Relaxed structures from a DFT study of interstitial H near the interface of amorphous Al2O3 on amorphous InGaZn4O7

They can include metastable forms and reference structures, such as a clean host or a free molecule. Learned potentials proposed many of the starting structures, and made any amorphous part.

A periodic cell (Al52Ga11HIn11O155Zn44, charge -1), relaxed in r2SCAN:
274
Lattice="11 0 0 0 11 0 0 0 25.5228" pbc="T T T"
Zn 3.169 4.37 0.136
O 8.57 7.731 0.146
Zn 0.567 1.312 0.249
Al 10.677 4.557 0.328
Zn 5.07 8.598 0.377
Ga 6.623 0.453 0.531
Zn 2.183 7.066 0.464
Zn 10.507 7.897 0.464
In 7.59 5.791 0.642
O 7.03 9.702 0.575
O 3.196 8.877 0.778
O 5.995 7.169 1.394
Zn 8.612 2.251 1.51
O 2.979 5.635 1.452
O 3.963 1.902 1.656
O 10.404 1.512 1.813
O 7.67 3.942 2.033
O 6.868 1.312 2.136
O 10.849 4.443 2.107
O 0.877 7.602 2.074
In 7.745 8.406 2.137
Zn 4.495 6.49 2.427
In 5.67 3.121 2.458
O 8.658 6.525 2.488
Zn 1.309 5.68 2.63
Zn 2.388 8.92 2.674
Zn 10.742 10.865 2.83
O 1.687 10.7 2.913
Ga 3.053 0.961 3.03
O 9.544 9.32 2.97
Zn 0.315 2.755 3.173
O 4.827 4.839 3.376
In 8.898 4.785 3.633
Zn 10.526 7.683 3.563
O 3.798 7.891 3.621
O 6.965 9.535 3.676
O 2.161 2.441 3.763
O 4.415 10.96 3.756
Zn 6.353 0.526 3.861
O 5.469 2.415 4.482
O 1.899 5.481 4.481
Zn 5.243 8.957 4.465
Ga 8.679 9.99 4.635
O 10.16 3.334 4.69
O 10.307 0.146 4.796
In 3.336 3.853 4.782
O 0.96 8.407 4.834
Zn 5.716 5.762 4.882
O 9.918 6.333 5.006
Zn 2.611 7.286 5.098
O 7.543 5.008 5.278
Zn 1.026 10.345 5.331
O 7.694 0.415 5.364
Zn 4.377 0.659 5.628
O 6.37 7.404 5.582
In 0.311 4.812 5.792
Zn 9.457 1.602 5.887
Ga 8.15 6.865 5.923
O 8.94 8.664 5.889
O 2.527 0.32 6.128
O 4.666 4.655 6.137
In 6.482 3.256 6.216
O 5.025 9.806 6.211
In 10.806 7.982 6.615
O 1.883 3.601 6.652
O 3.32 7.729 6.83
Zn 6.656 10.804 6.92
Zn 1.567 1.671 7.019
O 5.468 1.467 7.09
O 8.237 2.471 7.15
Zn 5.415 8.166 7.252
Zn 2.999 9.658 7.307
O 0.607 6.203 7.444
O 0.869 9.576 7.386
O 10.753 1.497 7.576
O 8.728 6.84 7.749
Zn 4.709 5.121 8.014
Zn 2.394 6.82 8.224
O 6.274 4.032 8.257
O 6.763 9.585 8.415
Zn 9.738 2.889 8.515
Ga 2.011 3.858 8.52
Zn 4.266 1.204 8.576
O 5.615 6.763 8.554
Zn 0.096 10.854 8.612
Zn 7.022 2.318 8.779
O 2.608 2.146 8.915
Zn 7.327 5.625 8.851
Zn 10.268 5.731 8.925
O 3.898 10.318 8.929
In 8.38 8.495 9.124
O 3.142 5.139 9.164
O 0.431 4.016 9.415
O 8.825 4.476 9.354
O 9.557 10.136 9.669
O 2.39 7.737 9.863
O 5.716 1.39 9.951
O 8.6 2.041 10.064
Zn 5.721 10.229 10.062
O 10.454 7.151 10.247
O 1.19 10.979 10.246
O 7.549 7.092 10.436
Zn 5.549 7.295 10.401
In 2.869 9.624 10.667
Ga 8.595 0.367 10.795
In 2.164 1.713 10.976
Ga 1.098 7.268 11.045
Ga 8.455 3.683 11.087
Zn 3.488 5.123 11.207
O 4.783 8.855 11.255
O 7.211 10.354 11.327
Ga 5.446 2.48 11.384
O 6.636 3.906 11.355
Zn 0.429 4.411 11.36
Zn 10.814 9.984 11.377
O 3.751 3.205 11.598
Zn 9.006 6.951 11.72
O 3.484 0.323 11.822
O 9.628 4.946 11.842
O 4.956 6.145 11.948
O 1.207 8.816 12.04
O 1.717 5.781 12.053
O 9.797 0.41 12.18
O 0.741 2.672 12.162
Zn 6.498 5.317 12.75
O 9.409 8.639 12.658
O 8.475 2.642 12.879
Zn 4.741 7.847 12.968
Zn 7.754 9.577 12.999
O 5.655 1.615 13.126
Ga 10.197 1.976 13.107
Al 4.13 0.546 13.415
O 8.014 6.229 13.613
Zn 0.029 8.592 13.674
Zn 9.682 5.289 13.782
O 3.018 7.539 13.869
Zn 4.301 3.291 13.952
Al 2.01 6.081 13.995
Ga 7.12 2.429 14.093
Zn 1.579 2.696 14.13
O 6.341 8.315 14.099
O 2.724 4.442 14.22
O 0.233 6.679 14.232
O 3.207 1.678 14.299
O 6.187 4.075 14.308
O 4.234 9.992 14.323
O 0.204 1.26 14.418
O 10.549 3.745 14.384
O 7.222 10.621 14.593
O 1.248 9.633 14.828
Al 2.867 8.93 14.922
Al 7.577 7.312 14.957
Al 5.793 9.753 15.231
Al 0.374 0.003 15.544
O 7.798 1.884 15.749
O 9.03 7.834 15.846
O 9.723 10.426 15.949
Al 8.134 0.178 15.957
Al 5.896 4.768 16.023
O 4.363 5.706 15.982
O 1.848 6.025 15.991
O 4.593 3.256 16.126
Al 10.763 3.779 16.099
Al 2.986 4.43 16.113
Al 0.208 6.709 16.051
O 1.499 3.262 16.247
O 6.85 6.361 16.233
O 5.329 0.162 16.532
O 10.109 5.426 16.585
O 3.194 8.43 16.573
O 6.337 8.89 16.688
O 7.391 4.146 16.959
Al 9.735 8.968 16.956
O 0.907 0.529 17.057
Al 4.833 1.787 17.062
O 0.336 8.197 17.056
O 9.853 2.858 17.223
Al 3.495 6.499 17.365
Al 1.618 1.999 17.507
Al 7.957 2.531 17.5
Al 8.52 5.391 17.499
O 7.734 10.997 17.705
Al 6.414 7.457 17.783
Al 1.929 8.664 17.805
O 3.286 1.529 17.91
O 3.076 4.729 17.9
Al 6.071 10.241 17.955
O 6.161 2.321 18.178
O 5.011 6.564 18.415
O 7.769 6.603 18.57
O 2.415 7.203 18.601
O 9.478 9.422 18.658
O 2.216 10.038 18.83
O 1.09 2.937 18.908
O 8.777 1.893 19.073
Al 10.186 3.071 19.071
O 9.157 4.572 19.062
O 5.994 8.821 19.072
Al 8.93 0.13 19.214
Al 3.326 0.347 19.232
O 5.081 0.12 19.31
Al 2.506 4.187 19.445
Al 5.729 3.084 19.689
O 3.927 3.093 20.047
O 6.444 4.677 20.034
O 1.131 5.295 20.036
Al 5.186 5.925 20.05
Al 10.004 8.492 20.048
Al 8.183 5.618 20.129
O 0.729 8.409 20.141
O 10.676 0.243 20.242
Al 2.025 6.963 20.309
Al 1.185 10.14 20.41
O 9.355 6.973 20.453
O 7.754 10.804 20.541
O 3.558 5.579 20.598
Al 5.04 8.633 20.554
Al 6.098 0.332 20.841
O 2.454 0.418 20.785
O 10.514 3.022 20.916
O 3.309 8.334 20.959
O 5.871 2.052 21.12
O 5.853 7.143 21.174
Al 0.575 4.346 21.377
Al 10.74 1.419 21.639
O 9.506 9.167 21.629
O 5.301 9.973 21.651
Al 4.199 2.617 21.792
O 2.202 3.732 21.986
O 8.365 5.546 22.011
O 1.829 6.641 22.117
Al 9.029 7.288 22.177
Al 8.402 10.465 22.211
O 0.942 10.066 22.355
O 9.252 1.093 22.519
Al 3.281 5.335 22.467
Al 2.345 0.306 22.585
O 4.709 4.09 22.7
Al 2.968 8.06 22.736
O 3.945 1.153 22.775
O 1.063 1.621 22.895
O 10.809 4.784 22.924
O 6.841 0.307 22.977
O 7.628 7.904 23.009
O 4.201 6.816 23.13
Al 5.961 7.206 23.077
O 7.621 3.348 23.238
Al 9.008 4.547 23.278
O 10.442 7.481 23.259
Al 10.617 9.298 23.38
Al 5.073 10.538 23.379
Al 7.91 1.635 23.525
O 3.263 9.825 23.458
Al 1.635 3.238 23.712
Al 0.833 6.357 23.656
Al 6.097 4.191 23.772
O 8.957 9.934 23.886
O 2.238 5.071 24.023
O 5.751 8.847 24.09
O 6.468 5.833 24.202
O 1.949 7.85 24.228
Al 7.703 8.865 24.554
O 3.086 2.792 24.701
Al 2.128 9.582 24.993
O 5.047 0.368 25.073
O 0.459 3.154 25.106
O 9.079 4.684 25.065
O 0.305 9.532 25.081
O 7.903 1.561 25.273
O 2.196 0.366 25.375
O 5.836 3.45 25.399
O 0.337 6.129 25.413
Al 3.658 1.374 25.513
H 6.639 2.896 25.491

A periodic cell (Al52Ga11HIn11O155Zn44, charge +1), relaxed in r2SCAN:
274
Lattice="11 0 0 0 11 0 0 0 25.5228" pbc="T T T"
Al 3.579 1.345 0.043
Zn 0.532 1.315 0.144
Zn 3.575 4.405 0.055
O 5.587 3.948 0.207
O 8.57 7.817 0.162
Zn 2.26 6.949 0.341
Zn 5.017 8.714 0.317
Al 10.64 4.59 0.368
Ga 6.567 0.465 0.476
In 7.406 6.021 0.456
Zn 10.534 7.936 0.464
O 6.978 9.716 0.569
O 3.155 8.846 0.769
H 8.232 3.946 1.276
O 5.888 7.291 1.334
O 2.987 5.602 1.44
Zn 8.691 1.752 1.586
O 3.972 1.828 1.7
O 10.539 1.418 1.875
O 6.827 1.227 2.13
O 7.989 3.568 2.144
O 0.88 7.599 2.122
In 7.723 8.407 2.123
O 10.839 4.467 2.158
In 5.697 3.107 2.267
O 8.252 6.337 2.413
Zn 4.476 6.494 2.378
Zn 1.36 5.693 2.585
Zn 2.44 8.866 2.635
Zn 10.834 10.751 2.835
O 9.566 9.259 2.943
Ga 3.08 0.923 3.08
O 1.748 10.622 3.067
Zn 0.36 2.743 3.177
O 4.932 4.839 3.275
In 9.014 4.816 3.633
O 3.837 7.872 3.642
Zn 10.656 7.759 3.662
O 6.99 9.542 3.664
O 2.201 2.423 3.797
Zn 6.319 0.583 3.916
O 4.429 10.966 3.858
O 5.58 2.502 4.361
O 1.996 5.459 4.439
Zn 5.311 8.901 4.473
Ga 8.671 9.98 4.602
O 10.248 3.337 4.718
In 3.457 3.839 4.67
O 10.306 0.112 4.782
Zn 5.812 5.714 4.785
O 10.005 6.289 4.906
O 0.992 8.365 4.974
Zn 2.667 7.283 5.118
O 7.634 4.995 5.271
O 7.714 0.408 5.362
Zn 1.015 10.307 5.356
O 6.379 7.347 5.569
Zn 4.322 0.47 5.744
In 0.422 4.817 5.739
O 8.979 8.589 5.757
Zn 9.476 1.556 5.913
Ga 8.152 6.845 5.916
O 4.702 4.655 6.067
O 2.479 0.234 6.226
In 6.498 3.222 6.181
O 5.146 9.739 6.212
O 1.897 3.59 6.652
In 10.754 7.942 6.712
O 3.313 7.737 6.867
Zn 6.701 10.796 6.942
O 5.436 1.448 7.034
Zn 1.584 1.667 7.049
O 8.235 2.442 7.142
Zn 5.412 8.153 7.277
O 0.612 6.139 7.416
O 0.776 9.546 7.466
Zn 2.837 9.584 7.466
O 10.754 1.502 7.572
O 8.828 6.906 7.716
Zn 4.716 5.109 7.958
O 6.278 4.024 8.197
Zn 2.397 6.774 8.232
O 6.807 9.581 8.436
Zn 9.736 2.87 8.535
Ga 2.014 3.844 8.524
O 5.633 6.737 8.543
Zn 4.277 1.194 8.582
Zn 0.071 10.888 8.662
Zn 7.03 2.343 8.793
O 2.603 2.129 8.894
Zn 7.31 5.606 8.886
O 3.891 10.307 8.933
Zn 10.27 5.71 8.954
O 3.16 5.13 9.125
In 8.403 8.499 9.215
O 8.815 4.468 9.33
O 0.429 4.014 9.406
O 9.552 10.163 9.697
O 2.329 7.774 9.817
O 5.726 1.394 9.935
O 8.596 2.047 10.068
Zn 5.719 10.218 10.071
O 10.418 7.178 10.215
O 1.193 10.994 10.264
O 7.543 7.052 10.43
Zn 5.538 7.272 10.401
In 2.865 9.62 10.702
Ga 8.576 0.381 10.826
In 2.171 1.717 10.992
Ga 1.064 7.29 11.031
Ga 8.443 3.683 11.105
Zn 3.472 5.122 11.231
O 4.775 8.834 11.242
O 6.618 3.922 11.318
O 7.211 10.325 11.323
Ga 5.43 2.486 11.379
Zn 0.429 4.407 11.376
Zn 10.814 10.026 11.428
O 3.727 3.202 11.514
O 3.513 0.326 11.807
O 9.624 4.953 11.826
Zn 8.984 6.944 11.756
O 4.944 6.144 11.946
O 1.702 5.798 12.017
O 1.2 8.824 12.036
O 9.774 0.435 12.206
O 0.731 2.674 12.157
O 9.409 8.65 12.638
Zn 6.476 5.307 12.76
O 8.451 2.658 12.866
Zn 4.739 7.846 12.984
Zn 7.754 9.584 13.022
O 5.65 1.632 13.11
Ga 10.184 2.006 13.139
Al 4.138 0.544 13.412
O 8.004 6.234 13.601
Zn 0.015 8.589 13.685
Zn 9.667 5.283 13.787
O 3.007 7.542 13.867
Zn 4.302 3.286 14.032
Al 1.996 6.088 14.015
Ga 7.109 2.437 14.101
Zn 1.575 2.69 14.146
O 6.345 8.326 14.094
O 2.708 4.443 14.21
O 0.21 6.671 14.211
O 3.203 1.677 14.276
O 6.173 4.084 14.318
O 4.228 9.988 14.32
O 0.213 1.249 14.409
O 10.503 3.719 14.383
O 7.207 10.648 14.587
O 1.234 9.626 14.83
Al 2.857 8.928 14.934
Al 7.571 7.314 14.962
Al 5.788 9.766 15.235
Al 0.36 -0.001 15.549
O 7.79 1.905 15.748
O 9.049 7.821 15.83
O 9.702 10.425 15.943
Al 8.122 0.197 15.959
Al 5.877 4.784 16.043
O 4.333 5.71 15.996
O 1.808 6.027 15.977
Al 0.162 6.721 16.043
O 4.569 3.262 16.137
Al 10.732 3.773 16.104
Al 2.948 4.448 16.129
O 1.473 3.267 16.244
O 6.819 6.378 16.228
O 5.31 0.175 16.53
O 10.081 5.42 16.574
O 3.177 8.425 16.585
O 6.365 8.912 16.686
O 7.369 4.157 16.975
Al 9.716 8.972 16.961
O 0.886 0.533 17.061
Al 4.809 1.795 17.083
O 0.316 8.2 17.063
O 9.831 2.86 17.241
Al 3.483 6.509 17.389
Al 1.586 2.006 17.514
Al 7.933 2.535 17.52
Al 8.51 5.389 17.52
O 7.718 0.044 17.709
Al 6.398 7.471 17.787
Al 1.906 8.665 17.818
O 3.256 1.55 17.922
O 3.044 4.741 17.917
Al 6.058 10.263 17.95
O 6.13 2.344 18.197
O 4.995 6.574 18.426
O 7.753 6.613 18.57
O 2.394 7.207 18.621
O 9.448 9.438 18.662
O 2.189 10.043 18.84
O 1.065 2.947 18.915
O 8.753 1.92 19.103
Al 10.168 3.087 19.097
O 9.144 4.588 19.08
O 5.951 8.843 19.06
Al 8.916 0.156 19.225
Al 3.29 0.363 19.237
O 5.051 0.146 19.295
Al 2.464 4.188 19.458
Al 5.699 3.112 19.707
O 3.895 3.119 20.096
O 6.418 4.704 20.061
O 1.106 5.297 20.073
Al 8.156 5.621 20.145
Al 5.157 5.949 20.068
Al 9.963 8.503 20.056
O 0.691 8.414 20.152
O 10.643 0.264 20.263
Al 1.988 6.968 20.327
Al 1.148 10.15 20.413
O 9.306 6.989 20.474
Al 4.991 8.671 20.538
O 7.724 10.825 20.542
O 3.542 5.595 20.646
O 2.41 0.44 20.788
Al 6.069 0.362 20.81
O 10.507 3.046 20.946
O 3.267 8.352 20.972
O 5.857 2.075 21.136
O 5.817 7.192 21.171
Al 0.541 4.376 21.437
O 9.477 9.19 21.64
O 5.26 10.016 21.63
Al 10.717 1.445 21.667
Al 4.207 2.635 21.833
O 8.356 5.532 22.04
O 2.153 3.773 22.073
O 1.787 6.642 22.144
Al 8.996 7.29 22.194
Al 8.377 10.508 22.203
O 0.914 10.077 22.36
O 9.208 1.146 22.524
Al 3.249 5.349 22.51
Al 2.31 0.327 22.579
Al 2.923 8.084 22.739
O 3.915 1.163 22.782
O 4.67 4.071 22.829
O 6.81 0.328 23.012
O 1.031 1.625 22.962
O 10.758 4.803 23.003
Al 5.92 7.266 23.034
O 7.608 7.926 23.031
O 4.165 6.853 23.156
O 10.399 7.499 23.284
Al 5.03 10.588 23.348
O 7.535 3.36 23.423
Al 8.932 4.562 23.359
Al 10.577 9.318 23.363
O 3.217 9.85 23.478
Al 7.888 1.639 23.581
Al 0.781 6.369 23.672
Al 1.613 3.285 23.797
O 8.94 9.979 23.879
Al 6.014 4.192 23.975
O 2.254 5.112 24.115
O 6.456 5.878 24.111
O 5.722 8.905 24.05
O 1.891 7.873 24.229
Al 7.675 8.938 24.536
O 2.997 2.762 24.798
Al 2.079 9.575 25.002
O 4.99 0.403 25.064
O 0.347 3.166 25.128
O 0.258 9.564 25.087
O 8.981 4.726 25.195
O 7.984 1.441 25.312
O 0.296 6.156 25.447
O 2.151 0.32 25.495

A periodic cell (Al52Ga11HIn11O155Zn44, charge +1), relaxed in r2SCAN:
274
Lattice="11 0 0 0 11 0 0 0 25.5228" pbc="T T T"
Al 3.651 1.385 0.02
Zn 3.147 4.395 0.145
Zn 0.555 1.312 0.226
O 8.564 7.745 0.164
Al 10.675 4.572 0.348
Zn 10.507 7.922 0.431
Zn 5.068 8.601 0.365
Ga 6.625 0.462 0.536
Zn 2.185 7.073 0.461
In 7.595 5.813 0.639
O 7.022 9.713 0.584
O 3.201 8.875 0.799
O 5.996 7.171 1.408
Zn 8.625 2.245 1.508
O 2.968 5.65 1.473
O 3.976 1.923 1.688
O 10.417 1.531 1.841
O 7.726 3.932 2.087
O 10.84 4.462 2.139
O 0.874 7.621 2.106
In 7.743 8.423 2.125
O 6.876 1.314 2.154
In 5.705 3.133 2.43
Zn 4.485 6.512 2.421
O 8.644 6.544 2.516
Zn 1.299 5.718 2.628
Zn 2.393 8.935 2.669
Zn 10.75 10.865 2.826
Ga 3.053 0.972 3.039
O 9.538 9.345 2.951
O 1.687 10.71 2.958
Zn 0.323 2.768 3.179
O 4.846 4.847 3.344
In 8.926 4.809 3.649
Zn 10.507 7.711 3.58
O 3.793 7.896 3.635
O 6.948 9.547 3.659
O 2.165 2.455 3.777
O 4.393 10.983 3.8
Zn 6.312 0.55 3.881
O 5.482 2.463 4.453
O 1.927 5.475 4.467
Zn 5.271 8.916 4.477
Ga 8.649 10.003 4.604
O 10.191 3.356 4.709
In 3.368 3.849 4.746
O 10.281 0.157 4.793
Zn 5.725 5.735 4.868
O 0.92 8.381 4.878
O 9.946 6.291 5.01
Zn 2.596 7.308 5.102
O 7.554 5.007 5.288
O 7.673 0.416 5.365
Zn 0.965 10.312 5.359
O 6.346 7.377 5.581
Zn 4.317 0.547 5.687
In 0.352 4.818 5.769
O 8.934 8.618 5.774
Zn 9.441 1.567 5.925
Ga 8.123 6.859 5.926
O 4.646 4.653 6.122
O 2.466 0.26 6.171
In 6.461 3.229 6.218
O 5.062 9.768 6.208
O 1.855 3.588 6.644
In 10.736 7.936 6.652
O 3.28 7.736 6.842
Zn 6.651 10.8 6.935
O 5.417 1.451 7.058
Zn 1.561 1.652 7.053
O 8.217 2.459 7.152
Zn 5.39 8.175 7.282
O 0.59 6.156 7.433
O 0.775 9.544 7.408
Zn 2.878 9.615 7.397
O 10.733 1.496 7.579
O 8.779 6.91 7.731
Zn 4.697 5.115 8.01
O 6.261 4.032 8.229
Zn 2.373 6.796 8.228
O 6.765 9.578 8.421
Zn 9.73 2.871 8.547
Ga 1.995 3.846 8.52
O 5.613 6.753 8.547
Zn 4.261 1.191 8.594
Zn 0.069 10.859 8.641
Zn 7.02 2.345 8.809
O 2.584 2.128 8.879
Zn 7.308 5.622 8.882
O 3.872 10.305 8.926
Zn 10.253 5.723 8.96
O 3.123 5.137 9.135
In 8.37 8.509 9.204
O 8.804 4.471 9.337
O 0.409 4.008 9.401
O 9.541 10.157 9.681
O 2.335 7.761 9.831
O 5.715 1.387 9.944
O 8.588 2.047 10.072
Zn 5.707 10.223 10.076
O 10.419 7.174 10.232
O 1.182 10.983 10.249
O 7.534 7.061 10.435
Zn 5.529 7.276 10.407
In 2.856 9.616 10.693
Ga 8.578 0.377 10.821
In 2.158 1.708 10.98
Ga 1.066 7.283 11.041
Ga 8.437 3.684 11.109
Zn 3.466 5.115 11.239
O 4.771 8.841 11.247
O 6.613 3.916 11.33
O 7.217 10.312 11.311
Ga 5.421 2.485 11.384
Zn 0.421 4.405 11.37
Zn 10.805 10.01 11.416
O 3.716 3.193 11.495
O 3.498 0.323 11.808
O 9.62 4.95 11.828
Zn 8.983 6.949 11.753
O 4.941 6.141 11.948
O 1.698 5.789 12.025
O 1.199 8.823 12.038
O 9.78 0.432 12.195
O 0.731 2.672 12.151
O 9.409 8.654 12.639
Zn 6.476 5.309 12.764
O 8.457 2.651 12.869
Zn 4.741 7.846 12.985
Zn 7.75 9.58 13.019
O 5.648 1.628 13.114
Ga 10.189 1.999 13.133
Al 4.132 0.54 13.41
O 8.008 6.235 13.601
Zn 0.016 8.593 13.687
Zn 9.672 5.283 13.786
O 3.008 7.54 13.86
Zn 4.315 3.276 14.049
Al 1.998 6.083 14.007
Ga 7.116 2.43 14.102
Zn 1.582 2.693 14.138
O 6.347 8.32 14.099
O 2.725 4.441 14.204
O 0.212 6.674 14.208
O 3.207 1.674 14.283
O 6.187 4.079 14.322
O 4.233 9.987 14.32
O 0.219 1.249 14.405
O 10.52 3.723 14.379
O 7.213 10.638 14.591
O 1.241 9.626 14.831
Al 2.862 8.925 14.928
Al 7.581 7.314 14.964
Al 5.79 9.761 15.241
Al 0.371 0.002 15.548
O 7.798 1.894 15.751
O 9.057 7.826 15.832
O 9.715 10.425 15.948
Al 8.13 0.186 15.962
Al 5.893 4.781 16.046
O 4.351 5.712 15.989
O 1.815 6.021 15.964
Al 0.173 6.719 16.038
O 4.587 3.261 16.142
Al 10.749 3.774 16.099
Al 2.958 4.456 16.121
O 1.489 3.266 16.241
O 6.844 6.37 16.235
O 5.324 0.165 16.536
O 10.094 5.418 16.572
O 3.193 8.423 16.577
O 6.362 8.9 16.692
O 7.383 4.151 16.979
Al 9.733 8.97 16.964
O 0.902 0.535 17.058
Al 4.83 1.79 17.083
O 0.332 8.195 17.063
O 9.845 2.858 17.234
Al 3.514 6.512 17.389
Al 1.609 2.005 17.51
Al 7.951 2.529 17.516
Al 8.527 5.383 17.517
O 7.732 0.02 17.713
Al 6.424 7.465 17.794
Al 1.925 8.663 17.811
O 3.278 1.541 17.92
O 3.06 4.749 17.904
Al 6.072 10.247 17.958
O 6.156 2.327 18.196
O 5.025 6.562 18.427
O 7.781 6.61 18.574
O 2.425 7.214 18.618
O 9.471 9.43 18.667
O 2.207 10.041 18.835
O 1.087 2.948 18.911
O 8.775 1.904 19.094
Al 10.186 3.076 19.085
O 9.167 4.581 19.079
O 5.987 8.829 19.078
Al 8.929 0.141 19.226
Al 3.315 0.352 19.232
O 5.072 0.126 19.305
Al 2.498 4.193 19.445
Al 5.73 3.101 19.705
O 3.926 3.117 20.064
O 6.45 4.692 20.059
O 1.137 5.301 20.059
Al 8.186 5.626 20.142
Al 5.19 5.938 20.07
Al 9.998 8.501 20.061
O 0.724 8.412 20.157
O 10.672 0.247 20.26
Al 2.024 6.973 20.324
Al 1.183 10.144 20.413
O 9.347 6.986 20.475
O 3.564 5.598 20.625
Al 5.035 8.653 20.565
O 7.75 10.815 20.558
Al 6.089 0.345 20.82
O 2.449 0.431 20.79
O 10.522 3.027 20.935
O 3.305 8.353 20.981
O 5.864 2.058 21.136
O 5.848 7.164 21.194
Al 0.578 4.352 21.396
Al 10.739 1.424 21.655
O 9.508 9.178 21.653
O 5.297 10 21.659
Al 4.196 2.633 21.807
O 2.205 3.738 22.018
O 8.366 5.553 22.036
O 1.825 6.653 22.139
Al 9.026 7.297 22.196
Al 8.396 10.479 22.225
O 0.948 10.073 22.367
O 9.249 1.108 22.539
Al 3.281 5.349 22.483
Al 2.346 0.316 22.582
O 4.706 4.096 22.746
O 3.937 1.172 22.8
Al 2.962 8.076 22.751
O 1.059 1.621 22.935
O 6.842 0.313 23.024
O 10.812 4.783 22.955
O 7.626 7.912 23.029
Al 5.954 7.225 23.085
O 4.195 6.832 23.161
O 7.607 3.363 23.284
Al 9.008 4.553 23.296
O 10.433 7.492 23.295
Al 10.614 9.315 23.377
Al 5.072 10.57 23.385
Al 7.906 1.647 23.539
O 3.259 9.848 23.488
Al 1.631 3.246 23.73
Al 0.827 6.366 23.668
Al 6.092 4.215 23.811
O 8.959 9.947 23.906
O 2.23 5.087 24.049
O 5.748 8.867 24.099
O 6.461 5.858 24.239
O 1.939 7.87 24.247
Al 7.697 8.883 24.556
O 3.082 2.804 24.74
Al 2.13 9.599 25.008
O 5.045 0.396 25.098
O 0.459 3.164 25.144
O 9.076 4.694 25.096
O 0.303 9.565 25.097
O 7.903 1.583 25.296
O 0.338 6.145 25.445
O 2.199 0.368 25.465
H 6.667 2.919 25.519
O 5.89 3.521 25.5
